Relaxed structures from a DFT study of these cases:
- MoO2Cl2 adsorbed on a full inhibitor layer of acetic acid (bound by AcOH + OH* → C2H3O2* + H2O; 3.4 per nm²) on amorphous SiO2 with 4.1 OH per nm²
- the reaction O-H* + MoO2Cl2 → O-MoO2Cl* + HCl at a full inhibitor layer of acetic acid (bound by AcOH + OH* → C2H3O2* + H2O; 3.4 per nm²), less one molecule per cell, on amorphous SiO2 with 4.1 OH per nm²
- MoO2Cl2 adsorbed on a full inhibitor layer of acetic acid (bound by AcOH + OH* → C2H3O2* + H2O; 3.4 per nm²), less one molecule per cell, on amorphous SiO2 with 4.1 OH per nm²
- the reaction [C2H3O2]* + MoO2Cl2 → Cl* + [C2H3O2]MoO2Cl at a full inhibitor layer of acetic acid (bound by AcOH + OH* → C2H3O2* + H2O; 3.4 per nm²), less one molecule per cell, on amorphous SiO2 with 4.1 OH per nm²
- the reaction [C2H3O2]* + MoO2Cl2 → Cl* + [C2H3O2]MoO2Cl at a full inhibitor layer of acetic acid (bound by AcOH + OH* → C2H3O2* + H2O; 3.4 per nm²) on amorphous SiO2 with 4.1 OH per nm²
- the reaction O-H* + MoO2Cl2 → O-MoO2Cl* + HCl at a full inhibitor layer of acetic acid (bound by AcOH + OH* → C2H3O2* + H2O; 3.4 per nm²) on amorphous SiO2 with 4.1 OH per nm²

They can include metastable forms and reference structures, such as a clean host or a free molecule. Learned potentials proposed many of the starting structures, and made any amorphous part.

A slab (C8H20O64Si29), relaxed in r2SCAN+rVV10 with the first 34 atoms held:
121
Lattice="12.0481 0 0 -0.1842 12.0409 0 0 0 27.5" pbc="T T F"
H 6.495 8.504 6
H 1.397 2.37 6.221
H 5.891 4.253 6.189
H 11.44 11.547 6.235
O 0.269 11.591 6.618
O 0.771 2.226 6.933
O 8.161 3.645 7.092
H 10.633 4.226 7.212
Si 6.606 3.958 7.436
Si 6.571 8.685 7.449
Si 0.771 0.764 7.654
O 7.192 10.182 7.743
H 2.94 4.14 7.884
Si 9.444 3.98 8.027
O 5.941 2.668 8.148
O 7.549 7.546 8.092
O 5.076 8.57 8.086
O 2.237 0.405 8.21
O 6.488 5.182 8.481
O 9.145 0.083 8.704
O 11.695 0.874 8.784
O 9.067 5.368 8.81
O 3.884 10.753 8.875
O 9.703 2.679 8.951
Si 7.654 6.183 8.968
Si 7.948 10.878 9
Si 3.326 0.06 9.347
Si 10.2 1.178 9.301
Si 4.285 9.267 9.312
O 8.806 9.659 9.647
O 2.968 8.441 9.835
O 6.863 11.426 10.101
O 5.329 9.28 10.562
O 2.308 11.819 10.685
Si 3.01 4.297 9.329
O 3.015 5.893 9.463
O 4.469 1.164 9.659
Si 5.356 2.516 9.658
O 4.377 3.747 9.989
O 1.801 3.6 10.155
O 7.306 6.462 10.517
Si 2.855 7.023 10.573
O 6.533 2.636 10.772
O 10.339 1.099 10.903
Si 9.201 9.481 11.217
O 1.408 6.789 11.278
O 11.73 3.285 11.546
O 10.682 10.013 11.501
O 4.134 7.034 11.585
O 9.035 3.177 11.742
Si 1.297 3.309 11.669
O 9.016 7.965 11.731
Si 7.104 11.48 11.714
Si 10.449 2.372 11.915
Si 4.978 8.401 11.921
Si 7.6 2.451 11.973
Si 7.677 7.082 11.955
Si 1.998 0.283 12.136
O 7.912 0.872 12.068
O 8.18 10.361 12.092
O 1.958 1.919 12.215
O 0.318 11.807 12.356
O 6.411 7.947 12.523
O 1.711 4.572 12.646
Si 1.176 6.115 12.736
O 5.873 11.257 12.746
Si 11.398 10.616 12.819
O 3.994 9.238 12.889
O 7.999 5.924 13.021
O 2.743 11.601 13.253
O 10.73 1.839 13.396
O 11.717 6.101 13.351
O 0.205 9.352 13.373
O 7.062 2.839 13.455
O 1.93 7.179 13.725
H 5.781 4.984 13.771
O 10.348 11.266 13.881
Si 3.355 10.274 13.965
H 4.776 6.328 14.32
Si 1.128 8.472 14.365
Si 5.904 11.359 14.39
Si 10.304 0.736 14.496
Si 8.539 5.677 14.521
O 9.173 4.203 14.584
C 5.217 5.372 14.615
O 6.159 0.856 14.817
O 8.739 1.069 14.817
Si 7.369 1.919 14.776
H 4.407 4.691 14.871
Si 11.28 6.473 14.889
O 9.699 6.763 14.91
O 2.271 9.481 14.887
O 7.169 10.444 14.916
O 4.532 10.741 14.951
O 0.087 7.768 15.406
H 9.428 3.866 15.475
O 7.365 5.941 15.63
H 9.462 9.628 15.725
O 11.214 0.819 15.808
C 6.056 5.602 15.836
H 2.19 5.699 15.772
O 11.553 5.194 15.868
H 11.487 1.692 16.138
O 7.164 2.82 16.132
C 7.588 10.506 16.22
C 0.549 4.449 16.317
O 0.42 3.261 16.442
H 8.299 8.528 16.441
C 8.694 9.546 16.494
C 1.786 5.214 16.664
O 9.181 3.215 17.035
O 5.634 5.562 16.957
O 7.082 11.257 17.012
H 2.534 4.548 17.084
C 7.994 3.025 17.184
H 1.544 6.01 17.37
H 9.107 9.731 17.481
H 6.518 3.82 18.447
C 7.273 3.031 18.481
H 6.751 2.08 18.604
H 7.969 3.199 19.297

A slab (C8H20O64Si29), relaxed in r2SCAN+rVV10 with the first 34 atoms held:
121
Lattice="12.0481 0 0 -0.1842 12.0409 0 0 0 27.5" pbc="T T F"
H 6.495 8.504 6
H 1.397 2.37 6.221
H 5.891 4.253 6.189
H 11.44 11.547 6.235
O 0.269 11.591 6.618
O 0.771 2.226 6.933
O 8.161 3.645 7.092
H 10.633 4.226 7.212
Si 6.606 3.958 7.436
Si 6.571 8.685 7.449
Si 0.771 0.764 7.654
O 7.192 10.182 7.743
H 2.94 4.14 7.884
Si 9.444 3.98 8.027
O 5.941 2.668 8.148
O 7.549 7.546 8.092
O 5.076 8.57 8.086
O 2.237 0.405 8.21
O 6.488 5.182 8.481
O 9.145 0.083 8.704
O 11.695 0.874 8.784
O 9.067 5.368 8.81
O 3.884 10.753 8.875
O 9.703 2.679 8.951
Si 7.654 6.183 8.968
Si 7.948 10.878 9
Si 3.326 0.06 9.347
Si 10.2 1.178 9.301
Si 4.285 9.267 9.312
O 8.806 9.659 9.647
O 2.968 8.441 9.835
O 6.863 11.426 10.101
O 5.329 9.28 10.562
O 2.308 11.819 10.685
Si 2.996 4.3 9.332
O 2.967 5.894 9.492
O 4.467 1.169 9.662
Si 5.351 2.525 9.661
O 4.372 3.758 9.979
O 1.795 3.582 10.15
O 7.311 6.465 10.516
Si 2.838 7.033 10.598
O 6.514 2.648 10.797
O 10.334 1.099 10.899
Si 9.212 9.485 11.211
O 1.408 6.82 11.346
O 10.701 10.01 11.466
O 11.732 3.288 11.552
O 4.133 7.04 11.59
O 9.034 3.19 11.725
Si 1.3 3.316 11.674
O 9.023 7.973 11.73
Si 7.117 11.485 11.711
Si 10.445 2.379 11.899
Si 4.985 8.398 11.924
Si 7.602 2.466 11.982
Si 7.687 7.081 11.953
Si 2.007 0.299 12.132
O 7.907 0.884 12.068
O 8.207 10.38 12.09
O 1.97 1.929 12.217
O 0.321 11.833 12.344
O 6.422 7.947 12.521
O 1.728 4.577 12.637
Si 1.195 6.108 12.797
Si 11.437 10.604 12.775
O 5.896 11.251 12.757
O 4.006 9.251 12.89
O 8.046 5.916 13
O 2.757 11.621 13.249
O 0.296 9.357 13.273
O 10.695 1.818 13.37
O 7.13 2.837 13.497
O 11.746 6.067 13.45
O 1.944 7.173 13.792
O 10.38 11.215 13.859
Si 3.367 10.292 13.956
Si 1.152 8.503 14.348
Si 5.92 11.353 14.395
Si 10.341 0.69 14.458
Si 8.565 5.719 14.509
O 9.227 4.267 14.661
O 6.196 0.846 14.835
O 8.777 0.985 14.831
Si 7.43 1.881 14.784
Si 11.277 6.561 14.939
O 9.69 6.838 14.897
O 2.281 9.517 14.889
O 7.173 10.427 14.943
O 4.54 10.755 14.954
O 7.201 6.019 15.412
O 0.042 7.907 15.376
O 0.134 3.482 15.464
H 9.418 3.881 15.545
O 11.323 0.824 15.725
H 11.711 1.714 15.818
H 9.557 9.796 15.771
O 7.308 2.743 16.187
O 11.628 5.535 16.177
C 7.607 10.498 16.234
H 8.456 8.555 16.302
C -0.038 4.262 16.371
C 8.758 9.587 16.484
C 7.164 5.926 16.757
H 5.089 5.525 16.9
O 9.384 2.976 16.995
H 5.493 7.229 16.961
O 7.089 11.226 17.043
C 8.211 2.746 17.194
C 5.809 6.241 17.301
O 8.132 5.616 17.409
H 9.112 9.701 17.504
C 0.148 3.962 17.822
H 0.432 2.923 17.962
H 0.913 4.625 18.23
H 11.263 4.171 18.345
H 5.822 6.2 18.386
H 7.294 1.396 18.509
C 7.607 2.444 18.517
H 6.714 3.051 18.659
H 8.325 2.62 19.311

A slab (C8Cl2H20MoO66Si29), relaxed in r2SCAN+rVV10 with the first 34 atoms held:
126
Lattice="12.0481 0 0 -0.1842 12.0409 0 0 0 25" pbc="T T F"
H 6.495 8.504 6
H 1.397 2.37 6.221
H 5.891 4.253 6.189
H 11.44 11.547 6.236
O 0.269 11.591 6.618
O 0.771 2.226 6.933
O 8.161 3.645 7.092
H 10.633 4.226 7.212
Si 6.606 3.958 7.436
Si 6.571 8.685 7.449
Si 0.771 0.764 7.654
O 7.192 10.182 7.744
H 2.94 4.14 7.884
Si 9.444 3.98 8.027
O 5.941 2.668 8.148
O 7.549 7.546 8.092
O 5.076 8.57 8.086
O 2.237 0.405 8.21
O 6.488 5.182 8.481
O 9.145 0.083 8.704
O 11.695 0.874 8.784
O 9.067 5.368 8.81
O 3.884 10.753 8.875
O 9.703 2.679 8.951
Si 7.654 6.183 8.968
Si 7.948 10.878 9.001
Si 3.326 0.06 9.347
Si 10.2 1.178 9.301
Si 4.285 9.267 9.312
O 8.806 9.659 9.647
O 2.968 8.441 9.835
O 6.863 11.426 10.101
O 5.329 9.28 10.562
O 2.308 11.819 10.685
Si 3.001 4.301 9.327
O 3.001 5.896 9.464
O 4.471 1.164 9.659
Si 5.35 2.521 9.653
O 4.367 3.747 9.988
O 1.787 3.605 10.145
O 7.329 6.454 10.526
Si 2.853 7.024 10.577
O 6.544 2.66 10.745
O 10.338 1.1 10.907
Si 9.219 9.489 11.212
O 1.408 6.794 11.293
O 10.704 10.024 11.48
O 11.741 3.277 11.571
O 4.142 7.028 11.577
Si 1.31 3.309 11.668
O 9.031 7.976 11.735
Si 7.11 11.48 11.712
O 9.045 3.179 11.752
Si 10.456 2.367 11.927
Si 4.987 8.394 11.919
Si 7.595 2.473 11.953
Si 7.697 7.082 11.962
Si 2.024 0.289 12.147
O 7.88 0.89 12.065
O 8.21 10.385 12.087
O 1.987 1.925 12.198
O 0.341 11.816 12.384
O 6.425 7.945 12.516
O 1.73 4.577 12.638
O 5.891 11.216 12.746
Si 1.191 6.118 12.754
Si 11.402 10.629 12.81
O 4.008 9.214 12.902
O 8.025 5.936 13.045
O 2.803 11.589 13.215
O 10.724 1.839 13.417
O 7.032 2.893 13.42
O 11.744 6.062 13.409
O 0.182 9.359 13.387
O 1.93 7.204 13.729
H 5.75 5.068 13.822
O 10.318 11.281 13.84
Si 3.374 10.271 13.962
H 4.88 6.495 14.382
Si 1.131 8.498 14.374
Si 5.901 11.363 14.384
Si 10.22 0.731 14.478
Si 8.546 5.716 14.558
O 6.085 0.882 14.738
Si 7.29 1.945 14.723
O 9.166 4.231 14.66
C 5.219 5.496 14.669
O 8.66 1.097 14.758
H 4.349 4.893 14.912
Si 11.29 6.509 14.92
O 9.712 6.804 14.918
O 2.273 9.506 14.878
O 7.189 10.516 14.967
O 4.553 10.715 14.958
O 1.626 1.201 15.239
H 2.196 3.767 15.261
O 0.102 7.793 15.425
H 9.395 3.882 15.544
H 2.005 5.527 15.58
O 7.379 6.003 15.662
H 9.509 9.766 15.798
O 10.979 0.821 15.879
C 1.794 4.523 15.937
C 6.081 5.625 15.886
O 11.533 5.276 15.983
O 7.055 2.838 16.083
C 0.343 4.263 16.131
C 7.642 10.674 16.251
O 11.933 3.187 16.464
Mo 0.69 0.955 16.626
H 8.349 8.708 16.577
C 8.744 9.727 16.574
H 2.287 4.37 16.901
O 5.7 5.48 17.011
O 0.754 11.384 17.036
O 7.169 11.499 16.99
O 9.003 3.009 17.138
C 7.794 2.851 17.204
H 9.167 9.968 17.544
H 10.033 2.095 18.146
Cl 2.002 1.951 18.264
H 6.485 1.731 18.402
C 7.004 2.691 18.443
H 6.244 3.475 18.466
Cl 10.791 1.286 18.865
H 7.643 2.747 19.318

A slab (C8ClH19MoO66Si29), relaxed in r2SCAN+rVV10 with the first 34 atoms held:
124
Lattice="12.0481 0 0 -0.1842 12.0409 0 0 0 25" pbc="T T F"
H 6.495 8.504 6
H 1.397 2.37 6.221
H 5.891 4.253 6.189
H 11.44 11.547 6.236
O 0.269 11.591 6.618
O 0.771 2.226 6.933
O 8.161 3.645 7.092
H 10.633 4.226 7.212
Si 6.606 3.958 7.436
Si 6.571 8.685 7.449
Si 0.771 0.764 7.654
O 7.192 10.182 7.744
H 2.94 4.14 7.884
Si 9.444 3.98 8.027
O 5.941 2.668 8.148
O 7.549 7.546 8.092
O 5.076 8.57 8.086
O 2.237 0.405 8.21
O 6.488 5.182 8.481
O 9.145 0.083 8.704
O 11.695 0.874 8.784
O 9.067 5.368 8.81
O 3.884 10.753 8.875
O 9.703 2.679 8.951
Si 7.654 6.183 8.968
Si 7.948 10.878 9.001
Si 3.326 0.06 9.347
Si 10.2 1.178 9.301
Si 4.285 9.267 9.312
O 8.806 9.659 9.647
O 2.968 8.441 9.835
O 6.863 11.426 10.101
O 5.329 9.28 10.562
O 2.308 11.819 10.685
Si 3.006 4.301 9.33
O 3.01 5.897 9.464
O 4.47 1.164 9.659
Si 5.355 2.518 9.657
O 4.372 3.745 9.989
O 1.792 3.614 10.158
O 7.32 6.46 10.52
Si 2.857 7.024 10.578
O 6.541 2.642 10.761
O 10.342 1.099 10.906
Si 9.214 9.484 11.211
O 1.415 6.789 11.297
O 10.701 10.022 11.468
O 11.742 3.273 11.58
O 4.144 7.03 11.58
Si 1.311 3.311 11.678
O 9.031 7.97 11.732
Si 7.11 11.478 11.713
O 9.045 3.174 11.756
Si 10.456 2.363 11.929
Si 4.989 8.397 11.92
Si 7.6 2.46 11.968
Si 7.693 7.082 11.957
Si 2.021 0.29 12.143
O 7.903 0.878 12.073
O 8.202 10.373 12.087
O 1.989 1.926 12.202
O 0.332 11.83 12.381
O 6.426 7.949 12.517
O 1.721 4.574 12.658
O 5.884 11.236 12.743
Si 1.187 6.117 12.759
Si 11.407 10.624 12.792
O 4.009 9.222 12.898
O 8.016 5.926 13.026
O 2.782 11.588 13.226
O 10.72 1.821 13.417
O 7.052 2.866 13.441
O 11.731 6.082 13.391
O 0.215 9.367 13.352
O 1.927 7.193 13.742
H 5.762 5.014 13.798
O 10.317 11.259 13.83
Si 3.373 10.271 13.963
H 4.87 6.447 14.31
Si 1.133 8.5 14.364
Si 5.905 11.362 14.385
Si 10.222 0.706 14.468
Si 8.538 5.713 14.54
C 5.218 5.46 14.627
O 9.179 4.244 14.656
O 6.116 0.87 14.776
O 8.686 1.085 14.814
Si 7.313 1.943 14.766
H 4.35 4.855 14.877
Si 11.268 6.534 14.9
O 9.69 6.824 14.893
O 2.281 9.495 14.878
O 7.186 10.482 14.933
O 4.549 10.724 14.956
O 1.832 1.409 15.301
O 0.072 7.828 15.4
H 2.303 3.868 15.451
H 9.355 3.906 15.569
O 7.362 6.007 15.635
H 2.029 5.613 15.793
H 9.475 9.664 15.764
O 11.044 0.758 15.853
C 6.064 5.632 15.851
O 11.54 5.32 15.967
O 7.084 2.844 16.106
C 0.341 4.295 16.087
C 1.8 4.593 16.091
O 11.923 3.186 16.239
C 7.608 10.572 16.235
Mo 0.748 0.962 16.517
H 8.299 8.591 16.496
C 8.702 9.606 16.532
O 0.943 11.395 16.841
O 5.663 5.525 16.974
O 7.116 11.354 17.006
O 9.02 3.303 17.135
H 2.171 4.43 17.107
C 7.849 3.015 17.218
H 9.115 9.804 17.516
H 6.651 1.841 18.49
Cl 1.28 1.895 18.539
C 7.075 2.847 18.471
H 6.246 3.557 18.46
H 7.713 3.015 19.333

A slab (C8Cl2H20MoO66Si29), relaxed in r2SCAN+rVV10 with the first 34 atoms held:
126
Lattice="12.0481 0 0 -0.1842 12.0409 0 0 0 25" pbc="T T F"
H 6.495 8.504 6
H 1.397 2.37 6.221
H 5.891 4.253 6.189
H 11.44 11.547 6.236
O 0.269 11.591 6.618
O 0.771 2.226 6.933
O 8.161 3.645 7.092
H 10.633 4.226 7.212
Si 6.606 3.958 7.436
Si 6.571 8.685 7.449
Si 0.771 0.764 7.654
O 7.192 10.182 7.744
H 2.94 4.14 7.884
Si 9.444 3.98 8.027
O 5.941 2.668 8.148
O 7.549 7.546 8.092
O 5.076 8.57 8.086
O 2.237 0.405 8.21
O 6.488 5.182 8.481
O 9.145 0.083 8.704
O 11.695 0.874 8.784
O 9.067 5.368 8.81
O 3.884 10.753 8.875
O 9.703 2.679 8.951
Si 7.654 6.183 8.968
Si 7.948 10.878 9.001
Si 3.326 0.06 9.347
Si 10.2 1.178 9.301
Si 4.285 9.267 9.312
O 8.806 9.659 9.647
O 2.968 8.441 9.835
O 6.863 11.426 10.101
O 5.329 9.28 10.562
O 2.308 11.819 10.685
Si 3.003 4.303 9.329
O 3 5.898 9.468
O 4.469 1.167 9.665
Si 5.352 2.524 9.656
O 4.37 3.751 9.985
O 1.797 3.597 10.153
O 7.303 6.474 10.511
Si 2.853 7.025 10.586
O 6.539 2.663 10.759
O 10.338 1.1 10.906
Si 9.21 9.489 11.216
O 1.423 6.773 11.318
O 10.695 10.017 11.499
O 11.744 3.279 11.57
O 4.14 7.038 11.584
Si 1.313 3.314 11.676
O 9.012 7.978 11.733
Si 7.111 11.489 11.71
O 9.047 3.18 11.761
Si 10.458 2.368 11.923
Si 7.67 7.092 11.949
Si 4.977 8.403 11.927
Si 7.594 2.48 11.967
Si 2.013 0.286 12.136
O 7.883 0.896 12.062
O 8.214 10.398 12.093
O 1.974 1.92 12.218
O 0.334 11.81 12.367
O 6.418 7.968 12.521
O 1.747 4.557 12.658
O 5.889 11.233 12.746
Si 1.231 6.102 12.792
Si 11.424 10.606 12.815
O 3.988 9.253 12.882
O 8.001 5.916 12.992
O 2.768 11.624 13.257
O 10.74 1.822 13.407
O 7.048 2.881 13.446
O 11.776 6.038 13.433
O 0.227 9.344 13.36
O 1.955 7.208 13.743
O 10.391 11.266 13.899
Si 3.363 10.28 13.967
Si 1.157 8.486 14.381
Si 5.906 11.36 14.383
Si 10.25 0.722 14.479
H 3.712 2.072 14.494
Si 8.537 5.74 14.498
O 9.174 4.264 14.62
O 8.684 1.061 14.744
Si 7.325 1.932 14.739
O 6.114 0.872 14.769
O 9.697 6.852 14.813
Si 11.27 6.545 14.897
O 2.261 9.535 14.896
O 7.177 10.486 14.956
O 4.541 10.747 14.956
H 2.187 1.861 15.388
O 0.078 7.824 15.414
C 3.266 2.019 15.482
H 9.408 3.918 15.502
O 3.933 4.327 15.64
Cl 7.048 6.093 15.818
H 9.507 9.71 15.786
O 11.031 0.867 15.889
H 3.672 1.176 16.041
O 11.374 5.333 16.045
O 7.15 2.768 16.146
C 3.481 3.279 16.234
C 7.642 10.616 16.237
O 1.52 5.364 16.298
O 3.794 7.004 16.34
H 10.576 1.447 16.514
H 8.31 8.624 16.458
C 8.719 9.633 16.536
C 0.435 4.913 16.644
O 9.201 2.947 17.022
O 7.204 11.447 16.991
H 0.243 2.9 17.158
C 7.993 2.86 17.184
Mo 3.662 5.611 17.275
O 3.178 3.402 17.45
H 9.114 9.806 17.532
C 0.202 3.868 17.671
O 5.159 5.43 18.023
H 11.26 3.972 18.105
H 0.989 3.878 18.416
C 7.304 2.875 18.495
H 6.584 3.697 18.507
H 6.737 1.948 18.6
Cl 2.371 6.177 19.094
H 8.022 2.979 19.302

A slab (C6ClH17O62Si29), relaxed in r2SCAN+rVV10 with the first 34 atoms held:
115
Lattice="12.0481 0 0 -0.1842 12.0409 0 0 0 25" pbc="T T F"
H 6.495 8.504 6
H 1.397 2.37 6.221
H 5.891 4.253 6.189
H 11.44 11.547 6.236
O 0.269 11.591 6.618
O 0.771 2.226 6.933
O 8.161 3.645 7.092
H 10.633 4.226 7.212
Si 6.606 3.958 7.436
Si 6.571 8.685 7.449
Si 0.771 0.764 7.654
O 7.192 10.182 7.744
H 2.94 4.14 7.884
Si 9.444 3.98 8.027
O 5.941 2.668 8.148
O 7.549 7.546 8.092
O 5.076 8.57 8.086
O 2.237 0.405 8.21
O 6.488 5.182 8.481
O 9.145 0.083 8.704
O 11.695 0.874 8.784
O 9.067 5.368 8.81
O 3.884 10.753 8.875
O 9.703 2.679 8.951
Si 7.654 6.183 8.968
Si 7.948 10.878 9.001
Si 3.326 0.06 9.347
Si 10.2 1.178 9.301
Si 4.285 9.267 9.312
O 8.806 9.659 9.647
O 2.968 8.441 9.835
O 6.863 11.426 10.101
O 5.329 9.28 10.562
O 2.308 11.819 10.685
Si 2.999 4.3 9.326
O 3.003 5.895 9.464
O 4.471 1.164 9.663
Si 5.349 2.524 9.655
O 4.366 3.748 9.985
O 1.788 3.583 10.13
O 7.318 6.462 10.521
Si 2.847 7.023 10.58
O 6.538 2.668 10.756
O 10.334 1.102 10.907
Si 9.207 9.491 11.215
O 1.411 6.775 11.296
O 10.694 10.019 11.488
O 11.74 3.279 11.565
O 4.136 7.037 11.581
Si 1.312 3.315 11.659
O 9.012 7.982 11.741
Si 7.109 11.493 11.711
O 9.045 3.185 11.76
Si 10.457 2.372 11.921
Si 4.975 8.399 11.922
Si 7.592 2.484 11.963
Si 7.676 7.09 11.958
Si 2.011 0.293 12.134
O 7.883 0.9 12.056
O 8.208 10.398 12.093
O 1.97 1.923 12.207
O 0.33 11.816 12.361
O 6.414 7.958 12.521
O 1.753 4.568 12.613
Si 1.228 6.104 12.776
Si 11.417 10.613 12.804
O 5.889 11.25 12.753
O 3.997 9.255 12.883
O 8.014 5.937 13.03
O 2.76 11.62 13.254
O 10.73 1.829 13.41
O 7.045 2.885 13.444
O 11.763 6.065 13.394
O 0.207 9.356 13.373
O 1.961 7.237 13.693
O 10.371 11.265 13.877
Si 3.358 10.283 13.96
Si 1.15 8.484 14.361
Si 5.889 11.382 14.389
Si 10.236 0.715 14.466
Si 8.556 5.728 14.528
O 9.16 4.238 14.634
O 8.667 1.048 14.726
Si 7.319 1.933 14.733
O 6.094 0.891 14.787
Si 11.314 6.493 14.904
O 9.73 6.801 14.892
O 2.265 9.521 14.891
O 7.162 10.51 14.973
O 4.534 10.743 14.957
O 0.112 7.788 15.413
H 9.457 3.91 15.502
O 1.628 5.015 15.528
H 9.502 9.728 15.722
Cl 7.038 6.072 15.845
O 11.005 0.826 15.885
O 11.502 5.256 16
O 7.201 2.763 16.154
C 0.668 4.669 16.171
C 7.655 10.643 16.237
H 10.58 1.44 16.499
H 8.339 8.655 16.468
C 8.748 9.667 16.507
H 0.496 2.628 16.632
O 9.259 2.895 17.033
O 7.232 11.467 17.01
C 8.053 2.785 17.183
C 0.655 3.565 17.173
H 9.189 9.859 17.48
H 1.627 3.506 17.656
H 11.901 3.685 17.897
C 7.372 2.679 18.5
H 6.551 3.394 18.547
H 6.938 1.678 18.565
H 8.077 2.837 19.31
